Relaxed structures from a DFT study of Zr in place of Al at the 180° domain wall on (10-10) in wurtzite AlN

They can include metastable forms and reference structures, such as a clean host or a free molecule. Learned potentials proposed many of the starting structures, and made any amorphous part.

The defect with the wall at one place (Al107N108Zr, charge +1), relaxed in r2SCAN+rVV10:
216
Lattice="9.9454 0 0 0 9.3111 0 -0.0006 1.5534 24.2525" pbc="T T T"
N 2.707 2.241 0.942
N 7.68 2.242 0.946
N 2.708 5.345 0.945
N 2.707 8.45 0.942
N 7.68 8.449 0.946
Al 4.627 2.242 0.955
Al 9.599 2.241 0.96
Al 4.628 5.345 0.958
N 7.678 5.346 0.952
Al 9.597 5.346 0.969
Al 4.628 8.449 0.955
Al 9.599 8.45 0.96
N 0.239 0.69 1.817
Al 2.126 0.69 1.809
N 5.211 0.69 1.815
Al 7.098 0.69 1.81
N 0.239 3.792 1.819
Al 2.126 3.793 1.809
N 5.21 3.793 1.816
Al 7.096 3.792 1.812
N 0.239 6.899 1.819
Al 2.126 6.898 1.809
N 5.21 6.898 1.816
Al 7.096 6.898 1.812
N 2.719 0.69 3.602
Al 4.614 0.69 3.612
N 7.691 0.69 3.604
Al 9.587 0.69 3.613
N 2.718 3.793 3.603
Al 4.614 3.793 3.613
N 7.691 3.793 3.605
Al 9.586 3.792 3.615
N 2.718 6.898 3.603
Al 4.614 6.898 3.613
N 7.691 6.898 3.605
Al 9.586 6.899 3.615
N 0.232 2.241 4.497
Al 2.128 2.242 4.49
N 5.205 2.242 4.497
Al 7.1 2.242 4.492
N 0.232 5.345 4.496
Al 2.127 5.345 4.489
N 5.205 5.346 4.496
Al 7.1 5.346 4.49
Al 2.128 8.45 4.489
N 5.205 8.45 4.497
Al 7.1 8.45 4.491
N 0.232 8.45 4.496
N 2.726 2.242 6.285
Al 4.612 2.242 6.294
N 7.698 2.242 6.286
Al 9.585 2.242 6.293
N 2.726 5.345 6.283
Al 4.612 5.345 6.293
N 7.698 5.346 6.285
Al 9.585 5.345 6.291
N 7.698 8.45 6.285
N 2.726 8.45 6.283
Al 4.612 8.45 6.293
Al 9.585 8.45 6.291
Al 2.142 0.69 7.146
Al 7.113 0.69 7.147
Al 2.142 3.794 7.146
Al 7.113 3.794 7.147
N 0.224 6.898 7.148
Al 2.143 6.898 7.143
Al 7.113 6.898 7.144
N 0.223 0.69 7.153
N 5.194 0.69 7.157
N 0.223 3.794 7.153
N 5.194 3.794 7.156
N 5.193 6.898 7.154
Al 0.32 0.689 9.023
N 2.239 0.69 9.028
Al 5.293 0.69 9.028
N 7.211 0.69 9.028
Al 0.32 3.795 9.023
N 2.239 3.795 9.028
Al 5.293 3.795 9.028
N 7.211 3.795 9.028
Al 0.32 6.898 9.016
N 2.24 6.898 9.025
Al 5.292 6.898 9.026
N 7.21 6.898 9.024
Al 2.823 2.243 9.88
N 4.71 2.243 9.902
Al 7.795 2.243 9.879
N 9.681 2.242 9.891
Al 2.824 5.347 9.88
N 4.71 5.347 9.9
Al 7.794 5.348 9.877
N 9.681 5.35 9.889
Al 2.824 8.448 9.88
N 4.71 8.449 9.9
Al 7.794 8.448 9.877
N 9.681 8.445 9.889
Al 0.339 2.243 11.669
N 2.233 2.243 11.689
Al 5.313 2.243 11.685
N 7.208 2.243 11.689
N 2.235 5.349 11.688
Al 5.311 5.349 11.683
Al 0.342 5.357 11.666
N 7.204 5.351 11.683
Al 0.341 8.439 11.666
N 2.235 8.447 11.688
Al 5.311 8.447 11.683
N 7.204 8.445 11.683
N 9.693 3.807 12.549
N 9.693 9.989 12.549
Al 2.826 3.796 12.564
N 4.721 3.795 12.583
Al 7.794 3.802 12.559
Al 2.825 6.898 12.575
N 4.722 6.898 12.588
Al 7.794 6.898 12.571
N 9.695 6.898 12.584
Al 2.826 10 12.564
N 4.721 10.001 12.583
Al 7.794 9.995 12.559
Al 0.349 3.828 14.307
Al 0.349 9.968 14.307
N 2.243 3.791 14.377
Al 5.316 3.81 14.361
N 7.206 3.812 14.363
Al 0.341 6.898 14.365
N 2.235 6.898 14.38
Al 5.316 6.898 14.37
N 7.216 6.898 14.377
N 2.243 10.005 14.377
Al 5.315 9.987 14.361
N 7.206 9.985 14.363
N 9.649 2.243 15.111
Al 2.88 2.243 15.236
Al 7.745 2.243 15.21
N 4.769 2.243 15.273
Al 2.831 5.349 15.269
N 4.724 5.348 15.277
N 9.706 5.338 15.282
Al 7.799 5.35 15.269
Al 2.83 8.447 15.269
N 4.724 8.448 15.277
Al 7.798 8.447 15.269
N 9.705 8.458 15.282
Zr 0.269 2.244 17.067
N 2.338 2.244 17.068
Al 5.344 2.243 17.07
N 7.3 2.243 17.068
N 2.246 5.343 17.073
Al 0.352 5.398 17.072
Al 5.315 5.36 17.063
N 7.206 5.361 17.062
Al 0.352 8.4 17.072
Al 5.315 8.437 17.063
N 7.205 8.436 17.062
N 2.246 8.454 17.073
Al 2.881 3.822 17.988
N 4.769 3.797 17.972
Al 7.745 3.843 18.002
Al 2.833 6.899 17.979
N 4.724 6.898 17.972
Al 7.798 6.899 17.976
N 9.697 6.899 17.984
Al 2.881 9.976 17.988
N 4.769 10 17.972
Al 7.744 9.955 18.002
N 9.649 3.927 18.055
N 9.648 9.872 18.055
Al 0.346 3.829 19.836
N 2.242 3.798 19.759
Al 5.313 3.798 19.79
N 7.204 3.799 19.785
Al 0.337 6.899 19.788
N 2.235 6.899 19.763
Al 5.312 6.899 19.773
N 7.213 6.899 19.764
Al 0.346 9.969 19.836
N 2.242 10 19.759
Al 5.313 10 19.79
N 7.205 9.999 19.785
Al 2.83 2.243 20.666
N 4.721 2.243 20.662
Al 7.8 2.243 20.672
N 9.701 2.243 20.658
N 4.722 5.35 20.663
Al 2.831 5.354 20.67
Al 7.798 5.355 20.68
N 9.693 5.364 20.696
Al 2.831 8.444 20.67
N 4.722 8.448 20.663
Al 7.798 8.443 20.68
N 9.693 8.434 20.695
N 2.224 2.243 22.447
Al 0.338 2.243 22.481
Al 5.311 2.243 22.472
N 7.2 2.243 22.452
N 2.226 5.347 22.452
Al 5.309 5.349 22.474
N 7.196 5.349 22.458
Al 0.34 5.354 22.494
Al 0.34 8.444 22.494
N 2.226 8.45 22.452
Al 5.309 8.449 22.474
N 7.196 8.448 22.458
Al 2.809 3.795 23.325
N 4.727 3.795 23.323
Al 7.779 3.796 23.329
N 9.699 3.794 23.328
Al 2.81 6.899 23.329
N 4.726 6.899 23.326
Al 7.779 6.899 23.337
N 9.699 6.899 23.344
Al 2.809 10.003 23.325
N 4.727 10.003 23.323
Al 7.779 10.002 23.329
N 9.699 10.003 23.328

The defect with the wall at one place (Al107N108Zr, charge +1), relaxed in r2SCAN+rVV10:
216
Lattice="9.9454 0 0 0 9.3111 0 -0.0006 1.5534 24.2525" pbc="T T T"
N 2.73 2.241 0.933
Al 4.648 2.241 0.934
N 7.7 2.241 0.934
Al 9.619 2.241 0.925
N 2.729 5.344 0.937
Al 4.647 5.345 0.937
N 7.701 5.344 0.937
Al 9.62 5.344 0.931
N 2.729 8.449 0.937
Al 4.647 8.449 0.936
N 7.701 8.449 0.937
Al 9.62 8.45 0.931
N 0.259 0.693 1.797
Al 2.146 0.692 1.786
N 5.231 0.69 1.808
Al 7.116 0.691 1.788
N 0.259 3.789 1.797
Al 2.146 3.791 1.786
N 5.231 3.792 1.808
Al 7.116 3.792 1.788
N 0.259 6.897 1.8
Al 2.145 6.897 1.788
N 5.23 6.897 1.81
Al 7.117 6.897 1.789
N 2.736 0.694 3.591
Al 4.63 0.692 3.592
N 7.706 0.692 3.596
Al 9.599 0.7 3.574
N 2.736 3.789 3.592
Al 4.63 3.79 3.592
N 7.706 3.79 3.596
Al 9.599 3.782 3.574
N 2.732 6.897 3.597
Al 4.628 6.897 3.594
N 7.708 6.897 3.597
Al 9.602 6.897 3.578
N 0.246 2.241 4.492
Al 2.147 2.241 4.48
N 5.218 2.241 4.497
Al 7.116 2.241 4.484
N 0.247 5.332 4.457
Al 2.147 5.338 4.467
N 5.22 5.344 4.491
Al 7.114 5.343 4.473
N 5.22 8.45 4.491
N 0.247 8.461 4.457
Al 2.147 8.456 4.467
Al 7.114 8.451 4.473
Al 9.592 5.312 6.215
Al 9.592 8.483 6.215
N 2.724 2.241 6.285
Al 4.625 2.241 6.279
N 7.706 2.241 6.289
Al 9.6 2.241 6.274
N 2.735 5.328 6.271
Al 4.625 5.33 6.27
N 7.698 5.349 6.286
N 7.698 8.446 6.286
N 2.735 8.466 6.271
Al 4.625 8.464 6.27
N 0.292 6.897 7.02
Al 2.195 6.897 7.119
Al 7.06 6.897 7.145
N 0.235 0.682 7.19
Al 2.142 0.694 7.177
N 5.217 0.692 7.185
Al 7.11 0.693 7.178
N 0.236 3.801 7.19
Al 2.142 3.79 7.177
N 5.217 3.791 7.185
Al 7.11 3.79 7.178
N 5.171 6.897 7.182
N 2.735 0.704 8.97
Al 4.625 0.704 8.971
N 7.695 0.685 8.981
Al 9.589 0.741 8.981
Al 9.589 3.743 8.981
N 2.735 3.78 8.97
Al 4.625 3.78 8.971
N 7.695 3.798 8.981
N 2.642 6.897 8.976
Al 4.596 6.897 8.978
N 7.601 6.898 8.977
Zr 9.67 6.898 8.975
N 0.244 2.242 9.892
Al 2.142 2.242 9.884
N 5.217 2.241 9.881
Al 7.107 2.242 9.887
Al 2.196 5.298 9.91
N 5.171 5.343 9.88
Al 7.058 5.319 9.897
Al 2.196 8.497 9.91
N 5.171 8.451 9.88
Al 7.058 8.476 9.897
N 0.292 5.215 9.963
N 0.292 8.581 9.963
N 2.727 2.242 11.672
Al 4.628 2.242 11.681
N 7.705 2.242 11.671
Al 9.603 2.242 11.697
N 2.735 5.342 11.693
Al 4.627 5.343 11.698
N 7.698 5.343 11.667
Al 9.594 5.312 11.744
N 2.735 8.453 11.693
Al 4.627 8.452 11.698
N 7.698 8.452 11.667
Al 9.594 8.483 11.744
N 0.247 3.777 12.604
Al 2.141 3.786 12.588
N 5.218 3.791 12.571
Al 7.109 3.787 12.578
N 0.238 6.897 12.566
Al 2.14 6.897 12.58
N 5.219 6.897 12.57
Al 7.11 6.897 12.574
N 0.247 10.018 12.604
Al 2.141 10.009 12.588
N 5.218 10.004 12.571
Al 7.109 10.008 12.578
N 2.744 3.791 14.366
Al 4.63 3.792 14.382
N 7.713 3.793 14.36
Al 9.6 3.786 14.402
N 2.739 6.897 14.361
Al 4.628 6.897 14.38
N 7.715 6.897 14.355
Al 9.601 6.897 14.389
N 2.744 10.004 14.366
Al 4.63 10.003 14.382
N 7.713 10.002 14.36
Al 9.599 10.008 14.402
Al 2.16 2.242 15.245
N 5.213 2.242 15.234
Al 7.129 2.242 15.237
N 0.24 5.346 15.236
Al 2.161 5.345 15.237
N 5.212 5.346 15.231
Al 7.13 5.346 15.233
N 0.24 8.448 15.236
N 5.212 8.449 15.231
Al 7.13 8.449 15.233
Al 2.16 8.45 15.237
N 0.24 2.242 15.253
Al 0.342 2.242 17.13
N 2.261 2.242 17.113
Al 5.311 2.242 17.118
N 7.232 2.242 17.106
Al 0.34 5.346 17.12
N 2.259 5.346 17.106
Al 5.312 5.346 17.116
N 7.232 5.346 17.102
Al 0.34 8.449 17.12
N 2.259 8.45 17.106
Al 5.312 8.449 17.116
N 7.232 8.449 17.102
Al 2.843 3.795 17.973
N 4.729 3.795 17.976
Al 7.813 3.795 17.97
N 9.7 3.796 17.98
Al 2.842 6.898 17.971
N 4.728 6.898 17.975
Al 7.814 6.898 17.969
N 9.7 6.898 17.977
Al 2.843 10 17.973
N 4.729 10 17.976
Al 7.813 10.001 17.97
N 9.7 9.999 17.98
Al 0.353 3.795 19.776
N 2.248 3.795 19.766
Al 5.326 3.795 19.774
N 7.221 3.794 19.764
Al 0.352 6.898 19.774
N 2.248 6.898 19.764
Al 5.325 6.898 19.773
N 7.221 6.898 19.763
Al 0.353 10 19.776
N 2.248 10.001 19.766
Al 5.326 10.001 19.774
N 7.221 10.001 19.764
Al 7.812 2.242 20.65
Al 2.839 2.242 20.651
N 4.734 2.242 20.657
N 9.707 2.242 20.656
Al 2.839 5.347 20.652
N 4.734 5.346 20.657
Al 7.811 5.347 20.65
N 9.707 5.347 20.657
Al 2.839 8.449 20.652
N 4.734 8.449 20.658
Al 7.811 8.449 20.651
N 9.707 8.449 20.658
N 2.241 2.242 22.445
N 7.213 2.242 22.444
N 2.241 5.347 22.446
N 7.213 5.347 22.444
N 2.241 8.45 22.447
N 7.213 8.45 22.445
Al 0.354 2.242 22.452
Al 5.327 2.242 22.453
Al 0.354 5.347 22.452
Al 5.327 5.347 22.454
Al 0.354 8.45 22.454
Al 5.327 8.45 22.455
Al 2.827 3.794 23.305
N 4.746 3.794 23.315
Al 7.796 3.794 23.304
N 9.715 3.794 23.309
Al 2.826 6.898 23.308
N 4.745 6.898 23.317
Al 7.797 6.898 23.307
N 9.716 6.898 23.314
Al 2.826 10.002 23.308
N 4.745 10.002 23.317
Al 7.797 10.002 23.306
N 9.716 10.002 23.314

The defect with the wall at one place (Al107N108Zr, charge +1), relaxed in r2SCAN+rVV10:
216
Lattice="9.9454 0 0 0 9.3111 0 -0.0006 1.5534 24.2525" pbc="T T T"
N 2.714 2.242 0.936
Al 4.633 2.242 0.939
N 7.686 2.242 0.937
Al 9.605 2.242 0.938
N 2.714 5.346 0.936
Al 4.633 5.346 0.94
N 7.686 5.347 0.937
Al 9.605 5.347 0.938
N 2.713 8.45 0.938
Al 4.633 8.45 0.94
N 7.686 8.45 0.938
Al 9.605 8.449 0.94
N 0.244 0.691 1.805
Al 2.131 0.691 1.792
N 5.216 0.691 1.808
Al 7.103 0.69 1.793
N 0.244 3.794 1.801
Al 2.131 3.794 1.791
N 5.216 3.794 1.806
Al 7.102 3.794 1.791
N 0.244 6.897 1.806
Al 2.131 6.897 1.793
N 5.216 6.898 1.808
Al 7.103 6.898 1.794
N 2.723 0.691 3.595
Al 4.619 0.691 3.596
N 7.696 0.691 3.596
Al 9.591 0.692 3.593
N 2.724 3.794 3.592
Al 4.619 3.794 3.594
N 7.695 3.794 3.592
Al 9.59 3.794 3.586
N 2.723 6.897 3.596
Al 4.619 6.897 3.597
N 7.696 6.898 3.596
Al 9.591 6.897 3.593
N 0.237 2.247 4.48
Al 2.133 2.245 4.472
N 5.209 2.244 4.489
Al 7.104 2.244 4.472
N 0.237 5.342 4.48
Al 2.133 5.344 4.472
N 5.209 5.345 4.489
Al 7.103 5.345 4.472
N 0.236 8.45 4.482
Al 2.131 8.45 4.47
N 5.211 8.45 4.489
Al 7.106 8.45 4.474
N 2.731 2.249 6.276
Al 4.617 2.248 6.278
N 7.701 2.245 6.275
Al 9.587 2.251 6.263
N 2.731 5.34 6.276
Al 4.616 5.341 6.278
N 7.701 5.344 6.274
Al 9.587 5.338 6.263
N 2.732 8.45 6.273
Al 4.617 8.45 6.275
N 7.702 8.45 6.283
Al 9.59 8.45 6.269
N 0.238 0.702 7.114
Al 2.157 0.693 7.122
N 5.189 0.692 7.149
Al 7.109 0.696 7.127
Al 2.143 3.795 7.139
Al 7.118 3.795 7.138
N 0.238 6.887 7.114
Al 2.157 6.896 7.122
N 5.189 6.897 7.149
Al 7.109 6.893 7.127
N 0.221 3.795 7.153
N 5.199 3.795 7.155
Al 0.32 0.726 8.96
N 2.239 0.688 9.022
Al 5.293 0.706 9.016
N 7.203 0.71 9.015
Al 0.317 3.795 9.021
N 2.233 3.795 9.03
Al 5.296 3.795 9.024
N 7.219 3.795 9.026
Al 0.32 6.864 8.96
N 2.239 6.901 9.023
Al 5.293 6.883 9.016
N 7.204 6.88 9.015
N 9.63 8.451 9.728
Al 2.87 8.45 9.848
Al 7.742 8.45 9.826
Al 2.823 2.245 9.885
N 4.708 2.246 9.904
Al 7.791 2.247 9.889
N 9.687 2.236 9.911
Al 2.823 5.344 9.885
N 4.707 5.344 9.904
Al 7.791 5.342 9.889
N 9.688 5.354 9.911
N 4.749 8.45 9.899
N 2.239 2.239 11.696
Al 0.348 2.293 11.702
Al 5.31 2.256 11.692
N 7.198 2.257 11.688
Al 0.348 5.296 11.702
Al 5.31 5.333 11.692
N 7.198 5.332 11.688
N 2.239 5.351 11.696
Zr 0.264 8.449 11.689
N 2.329 8.45 11.692
Al 5.34 8.45 11.697
N 7.291 8.45 11.691
Al 2.826 3.795 12.602
N 4.717 3.795 12.597
Al 7.79 3.795 12.6
N 9.691 3.794 12.608
Al 2.873 6.872 12.611
N 4.762 6.897 12.596
Al 7.738 6.852 12.625
Al 2.873 10.029 12.611
N 4.762 10.004 12.596
Al 7.738 10.048 12.625
N 9.644 0.819 12.678
N 9.644 6.769 12.679
Al 0.335 3.795 14.411
N 2.232 3.795 14.387
Al 5.31 3.795 14.396
N 7.209 3.795 14.389
N 2.239 6.896 14.383
Al 5.31 6.896 14.412
N 7.201 6.895 14.409
N 2.239 10.005 14.383
Al 5.311 10.005 14.412
N 7.201 10.005 14.409
Al 0.345 6.865 14.459
Al 0.345 10.035 14.459
N 4.719 2.246 15.287
Al 2.825 2.25 15.3
Al 7.793 2.25 15.308
N 9.69 2.259 15.319
Al 2.825 5.34 15.3
N 4.719 5.344 15.287
Al 7.793 5.339 15.308
N 9.69 5.33 15.319
Al 2.825 8.45 15.296
N 4.718 8.451 15.286
Al 7.794 8.45 15.3
N 9.698 8.45 15.282
N 2.233 2.244 17.08
Al 5.306 2.245 17.09
N 7.203 2.245 17.085
Al 0.336 2.251 17.11
Al 0.336 5.339 17.11
N 2.233 5.346 17.08
Al 5.306 5.345 17.09
N 7.202 5.345 17.085
Al 0.335 8.451 17.097
N 2.231 8.451 17.075
Al 5.308 8.451 17.089
N 7.207 8.451 17.08
Al 2.823 3.795 17.985
N 4.717 3.795 17.975
Al 7.792 3.795 17.99
N 9.688 3.795 17.992
Al 2.822 6.899 17.981
N 4.718 6.899 17.972
Al 7.793 6.898 17.983
N 9.69 6.899 17.976
Al 2.822 10.002 17.981
N 4.718 10.002 17.972
Al 7.793 10.003 17.983
N 9.69 10.002 17.976
Al 0.333 3.795 19.785
N 2.231 3.795 19.767
Al 5.305 3.795 19.775
N 7.202 3.795 19.771
Al 0.333 6.9 19.776
N 2.231 6.899 19.764
Al 5.305 6.899 19.772
N 7.203 6.899 19.766
Al 0.333 10.002 19.776
N 2.231 10.002 19.764
Al 5.305 10.003 19.772
N 7.203 10.003 19.766
Al 2.824 2.243 20.659
N 4.717 2.243 20.658
Al 7.795 2.243 20.661
N 9.69 2.241 20.662
Al 2.823 5.348 20.659
N 4.717 5.348 20.658
Al 7.795 5.348 20.66
N 9.69 5.349 20.662
Al 2.823 8.451 20.658
N 4.717 8.451 20.657
Al 7.795 8.451 20.659
N 9.69 8.451 20.66
N 2.224 2.243 22.447
N 7.196 2.243 22.448
N 2.224 5.348 22.447
N 7.196 5.348 22.448
N 2.224 8.451 22.446
N 7.196 8.451 22.447
Al 0.338 2.242 22.461
Al 5.31 2.243 22.459
Al 0.337 5.348 22.461
Al 5.31 5.348 22.458
Al 0.337 8.451 22.459
Al 5.31 8.451 22.458
Al 2.809 3.795 23.312
N 4.728 3.795 23.316
Al 7.781 3.795 23.313
N 9.7 3.795 23.316
Al 2.809 6.9 23.312
N 4.728 6.899 23.316
Al 7.781 6.9 23.313
N 9.7 6.9 23.316
Al 2.809 10.002 23.313
N 4.728 10.002 23.317
Al 7.781 10.003 23.314
N 9.7 10.002 23.318

The defect with the wall at one place (Al107N108Zr, charge +1), relaxed in r2SCAN+rVV10:
216
Lattice="9.9454 0 0 0 9.3111 0 -0.0006 1.5534 24.2525" pbc="T T T"
N 2.716 2.241 0.936
Al 4.635 2.242 0.939
N 7.688 2.242 0.937
Al 9.608 2.241 0.936
N 2.716 5.346 0.937
Al 4.635 5.346 0.94
N 7.688 5.346 0.938
Al 9.607 5.347 0.937
N 2.716 8.449 0.938
Al 4.635 8.449 0.94
N 7.688 8.449 0.939
Al 9.608 8.449 0.939
N 0.248 0.691 1.803
Al 2.135 0.69 1.793
N 5.22 0.69 1.808
Al 7.107 0.69 1.794
N 0.248 3.794 1.798
Al 2.135 3.794 1.791
N 5.22 3.794 1.806
Al 7.106 3.794 1.792
N 0.248 6.897 1.804
Al 2.135 6.897 1.794
N 5.22 6.898 1.808
Al 7.106 6.897 1.795
N 2.729 0.691 3.595
Al 4.623 0.691 3.595
N 7.701 0.691 3.596
Al 9.596 0.692 3.589
N 2.73 3.794 3.591
Al 4.623 3.794 3.594
N 7.7 3.794 3.592
Al 9.595 3.794 3.581
N 2.729 6.897 3.595
Al 4.623 6.897 3.596
N 7.701 6.897 3.596
Al 9.596 6.896 3.589
N 0.244 2.248 4.476
Al 2.143 2.245 4.475
N 5.215 2.242 4.49
Al 7.112 2.244 4.477
N 0.244 5.34 4.476
Al 2.143 5.343 4.475
N 5.215 5.346 4.49
Al 7.112 5.344 4.477
N 0.244 8.45 4.478
Al 2.141 8.45 4.476
N 5.216 8.45 4.49
Al 7.114 8.45 4.478
N 2.733 2.247 6.277
Al 4.629 2.245 6.275
N 7.701 2.246 6.278
Al 9.598 2.255 6.252
N 2.733 5.341 6.277
Al 4.629 5.344 6.275
N 7.701 5.343 6.278
Al 9.598 5.333 6.253
N 2.73 8.45 6.279
Al 4.628 8.45 6.274
N 7.705 8.45 6.281
Al 9.603 8.45 6.257
N 0.249 0.706 7.134
Al 2.144 0.696 7.147
N 0.249 6.882 7.134
Al 2.144 6.892 7.147
N 5.216 0.689 7.178
Al 7.107 0.694 7.151
N 0.24 3.794 7.178
Al 2.138 3.794 7.161
N 5.216 3.794 7.18
Al 7.11 3.794 7.164
N 5.216 6.899 7.178
Al 7.107 6.895 7.151
Al 9.589 0.734 8.893
Al 9.589 6.855 8.893
N 2.747 0.697 8.956
Al 4.637 0.695 8.969
N 7.709 0.699 8.959
N 2.729 3.794 8.967
Al 4.618 3.794 8.966
N 7.709 3.794 8.97
Al 9.595 3.794 8.968
N 2.747 6.892 8.956
Al 4.637 6.894 8.968
N 7.709 6.889 8.959
N 0.251 8.45 9.664
N 0.233 2.234 9.848
Al 2.161 2.242 9.831
N 5.196 2.245 9.843
Al 7.114 2.248 9.832
Al 2.161 5.347 9.831
N 5.196 5.344 9.843
Al 7.114 5.341 9.832
N 0.233 5.355 9.848
Al 2.191 8.45 9.78
Al 7.136 8.45 9.805
N 5.228 8.45 9.857
N 2.25 2.242 11.718
Al 0.337 2.297 11.727
Al 5.283 2.254 11.717
N 7.195 2.259 11.715
Al 0.337 5.292 11.727
N 2.25 5.347 11.718
Al 5.283 5.335 11.717
N 7.195 5.331 11.715
Zr 0.135 8.45 11.695
N 2.25 8.45 11.691
Al 5.334 8.45 11.725
N 7.353 8.45 11.713
Al 2.826 3.795 12.599
N 4.705 3.795 12.602
Al 7.789 3.795 12.596
N 9.678 3.795 12.611
Al 7.736 6.832 12.639
Al 2.844 6.888 12.593
N 4.737 6.907 12.594
Al 2.844 10.012 12.593
N 4.737 9.993 12.594
Al 7.736 10.068 12.639
N 9.631 0.846 12.693
N 9.631 6.743 12.693
Al 0.328 3.795 14.417
N 2.223 3.795 14.387
Al 5.307 3.795 14.401
N 7.204 3.795 14.39
N 2.233 6.897 14.381
Al 5.294 6.897 14.417
N 7.185 6.894 14.415
N 2.233 10.004 14.381
Al 5.294 10.004 14.417
N 7.185 10.006 14.415
Al 0.342 6.863 14.464
Al 0.342 10.038 14.464
Al 2.816 2.25 15.296
N 4.71 2.247 15.287
Al 7.784 2.251 15.312
N 9.682 2.26 15.325
Al 2.816 5.34 15.296
N 4.71 5.343 15.287
Al 7.784 5.338 15.312
N 9.682 5.329 15.325
Al 2.814 8.45 15.295
N 4.707 8.45 15.289
Al 7.782 8.45 15.302
N 9.688 8.45 15.279
N 2.227 2.244 17.08
Al 5.299 2.244 17.092
N 7.195 2.246 17.089
Al 0.331 2.251 17.113
Al 0.331 5.339 17.114
N 2.227 5.346 17.08
Al 5.299 5.345 17.092
N 7.195 5.344 17.089
Al 0.328 8.45 17.097
N 2.223 8.45 17.075
Al 5.302 8.45 17.091
N 7.2 8.45 17.082
Al 2.818 3.795 17.984
N 4.712 3.795 17.976
Al 7.786 3.795 17.992
N 9.683 3.795 17.996
Al 2.816 6.899 17.981
N 4.712 6.899 17.973
Al 7.787 6.898 17.985
N 9.685 6.899 17.978
Al 2.816 10.002 17.98
N 4.712 10.002 17.973
Al 7.787 10.003 17.985
N 9.685 10.001 17.977
Al 0.33 3.795 19.786
N 2.228 3.795 19.768
Al 5.301 3.795 19.775
N 7.198 3.795 19.773
Al 0.329 6.9 19.777
N 2.227 6.899 19.764
Al 5.301 6.899 19.773
N 7.2 6.899 19.768
Al 0.329 10.001 19.777
N 2.227 10.002 19.764
Al 5.301 10.002 19.773
N 7.199 10.002 19.768
Al 2.821 2.242 20.659
N 4.714 2.242 20.659
Al 7.793 2.242 20.662
N 9.687 2.241 20.663
Al 2.821 5.348 20.659
N 4.714 5.348 20.659
Al 7.793 5.348 20.662
N 9.687 5.349 20.663
Al 2.821 8.451 20.658
N 4.715 8.451 20.658
Al 7.793 8.451 20.66
N 9.687 8.451 20.66
N 2.224 2.243 22.448
N 7.196 2.243 22.449
N 2.224 5.348 22.448
N 7.196 5.348 22.449
N 2.224 8.451 22.447
N 7.196 8.451 22.448
Al 0.337 2.242 22.461
Al 5.309 2.243 22.459
Al 0.337 5.348 22.461
Al 5.309 5.347 22.458
Al 0.337 8.451 22.459
Al 5.309 8.451 22.458
Al 2.81 3.795 23.312
N 4.729 3.795 23.316
Al 7.781 3.795 23.313
N 9.7 3.795 23.315
Al 2.81 6.899 23.313
N 4.729 6.899 23.316
Al 7.781 6.9 23.313
N 9.7 6.9 23.316
Al 2.81 10.002 23.314
N 4.728 10.002 23.317
Al 7.781 10.002 23.314
N 9.7 10.002 23.317
